Relaxed surfaces of MgZr3 (Pm-3m)

Miller indices refer to the conventional cell with roughly a = 4.5 Å. A slab's termination, or an adsorbate's site, needn't be the most stable one. Unless it was free, the lattice is the bulk crystal's, which may come from another functional.

A (100) slab with Mg4Zr2 beyond the crystal's formula (Mg5Zr5), relaxed in r2SCAN:
10
Lattice="4.4794 0 0 0 4.4794 0 0 0 23.9587" pbc="T T F"
Mg 0 0 7.58
Mg 2.24 2.24 7.578
Zr 2.24 0 9.754
Zr 0 2.24 9.754
Mg 0 0 11.979
Zr 2.24 2.24 11.979
Zr 2.24 0 14.204
Zr 0 2.24 14.204
Mg 0 0 16.379
Mg 2.24 2.24 16.381

A (100) slab with Mg4 beyond the crystal's formula (Mg8Zr12), relaxed in r2SCAN:
20
Lattice="4.4794 0 0 0 8.9587 0 0 0 23.9587" pbc="T T F"
Mg 2.24 2.24 7.523
Mg 0 0.005 7.556
Mg 0 4.474 7.556
Zr 2.24 6.719 7.77
Zr 2.24 0.062 9.674
Zr 2.24 4.417 9.674
Zr 0 2.24 9.831
Zr 0 6.719 9.757
Zr 2.24 6.719 11.93
Mg 0 0 11.979
Zr 2.24 2.24 12.029
Mg 0 4.479 11.979
Zr 0 6.719 14.128
Zr 0 2.24 14.202
Zr 2.24 4.542 14.285
Zr 2.24 8.896 14.285
Zr 2.24 2.24 16.189
Mg 0 4.485 16.403
Mg 2.24 6.719 16.435
Mg 0 8.953 16.403
